Relaxed structures: Im-3m Na(110) on Pnma HfSi(210)

9 cells of Na(110) on 2 of HfSi(210), with [1-12] along [1-20]; the film is strained by −0.7% and −4.0% in the plane and +1.8% along its normal. The learned potential PET-MAD placed the film on the substrate, for up to three pairs of terminations. DFT then relaxed up to 6 Å on each side of the interface, with the rest of the substrate held and the rest of the film rigid, and the same atoms of each slab alone.

The interface (Hf40Na36Si40), relaxed in r2SCAN+rVV10:
116
Lattice="0 10.1757 0 -10.4362 0 0 0 0 35.84" pbc="T T F"
Si -9.69 1.975 6.645
Si -4.472 1.975 6.645
Si -8.575 7.062 6.645
Si -3.357 7.062 6.645
Hf -8.46 4.423 7.062
Hf -3.241 4.423 7.062
Hf -9.805 9.511 7.059
Hf -4.587 9.511 7.059
Si -5.897 3.779 7.389
Si -0.679 3.779 7.389
Si -7.149 8.866 7.387
Si -1.931 8.866 7.387
Hf -7.164 1.397 7.524
Hf -1.946 1.397 7.524
Hf -5.886 6.487 7.525
Hf -0.667 6.487 7.525
Si -9.764 4.719 9.323
Si -4.546 4.719 9.323
Si -8.503 9.806 9.322
Si -3.285 9.806 9.322
Hf -9.794 2.029 9.447
Hf -4.576 2.029 9.447
Hf -8.47 7.115 9.448
Hf -3.252 7.115 9.448
Hf -7.197 4.082 9.965
Hf -1.978 4.082 9.965
Hf -5.852 9.172 9.962
Hf -0.634 9.172 9.962
Si -7.104 1.397 10.164
Si -1.886 1.397 10.164
Si -5.942 6.486 10.164
Si -0.724 6.486 10.164
Si -8.554 2.333 11.836
Si -3.335 2.333 11.836
Si -9.71 7.421 11.836
Si -4.492 7.421 11.836
Hf -9.782 4.73 11.997
Hf -4.564 4.73 11.997
Hf -8.481 9.818 11.997
Hf -3.263 9.818 11.997
Hf -5.872 1.721 12.507
Hf -0.654 1.721 12.507
Hf -7.173 6.809 12.507
Hf -1.955 6.809 12.507
Si -7.101 4.119 12.668
Si -1.883 4.119 12.668
Si -5.944 9.207 12.668
Si -0.726 9.207 12.668
Si -9.709 0.004 14.34
Si -8.55 5.092 14.331
Si -3.331 5.089 14.35
Si -4.488 0.005 14.356
Hf -8.463 2.401 14.543
Hf -9.796 7.489 14.54
Hf -4.576 7.489 14.536
Hf -3.244 2.4 14.552
Hf -5.862 4.478 15.044
Hf -0.642 4.476 15.038
Hf -7.177 9.57 15.051
Hf -1.955 9.566 15.075
Si -5.89 1.791 15.204
Si -0.677 1.788 15.201
Si -7.146 6.882 15.178
Si -1.924 6.875 15.193
Hf -8.507 5.165 16.949
Hf -9.752 0.06 16.973
Hf -4.531 0.076 17.014
Hf -3.281 5.164 16.998
Si -9.732 2.747 17.104
Si -4.526 2.764 17.134
Si -8.512 7.842 17.09
Si -3.285 7.853 17.068
Hf -5.846 7.199 17.407
Hf -0.639 7.179 17.45
Hf -7.179 2.112 17.458
Hf -1.956 2.109 17.468
Si -0.74 4.549 17.805
Si -6.015 4.584 17.817
Si -7.061 9.645 17.837
Si -1.814 9.636 17.921
Na -9.754 1.396 20.01
Na -3.69 7.557 20.023
Na -8.209 4.324 20.134
Na -7.661 7.622 20.134
Na -4.648 3.867 20.235
Na -6.2 0.608 20.422
Na -2.767 0.821 20.532
Na -0.393 8.36 20.544
Na -1.363 4.643 20.565
Na -6.068 6.027 23.066
Na -7.219 2.677 23.182
Na -9.553 6.057 23.211
Na -8.435 9.493 23.242
Na -0.261 2.63 23.258
Na -2.636 6.125 23.333
Na -4.903 9.361 23.291
Na -3.734 2.67 23.37
Na -1.47 9.485 23.491
Na -9.554 0.975 26.208
Na -6.075 0.975 26.208
Na -2.596 0.975 26.208
Na -8.394 4.367 26.208
Na -4.915 4.367 26.208
Na -1.437 4.367 26.208
Na -7.234 7.759 26.208
Na -3.756 7.759 26.208
Na -0.277 7.759 26.208
Na -7.235 2.67 29.154
Na -3.756 2.67 29.154
Na -0.278 2.67 29.154
Na -9.554 6.062 29.154
Na -6.076 6.062 29.154
Na -2.597 6.062 29.154
Na -8.395 9.454 29.154
Na -4.916 9.454 29.154
Na -1.437 9.454 29.154

The strained slab of Im-3m Na(110) alone (Na36), relaxed in r2SCAN+rVV10:
36
Lattice="0 10.1757 0 -10.4362 0 0 0 0 22.4" pbc="T T F"
Na -9.543 0.964 6.769
Na -6.064 0.964 6.769
Na -2.586 0.964 6.769
Na -8.384 4.356 6.769
Na -4.905 4.356 6.769
Na -1.426 4.356 6.769
Na -7.224 7.748 6.769
Na -3.745 7.748 6.769
Na -0.267 7.748 6.769
Na -7.223 2.662 9.712
Na -3.744 2.662 9.712
Na -0.266 2.662 9.712
Na -9.542 6.054 9.712
Na -6.064 6.054 9.712
Na -2.585 6.054 9.712
Na -8.383 9.446 9.712
Na -4.904 9.446 9.712
Na -1.425 9.446 9.712
Na -9.541 0.966 12.684
Na -6.063 0.966 12.684
Na -2.584 0.966 12.684
Na -8.382 4.358 12.684
Na -4.903 4.358 12.684
Na -1.424 4.358 12.684
Na -7.222 7.75 12.684
Na -3.744 7.75 12.684
Na -0.265 7.75 12.684
Na -7.223 2.661 15.631
Na -3.744 2.661 15.631
Na -0.265 2.661 15.631
Na -9.542 6.053 15.631
Na -6.063 6.053 15.631
Na -2.584 6.053 15.631
Na -8.382 9.445 15.631
Na -4.904 9.445 15.631
Na -1.425 9.445 15.631
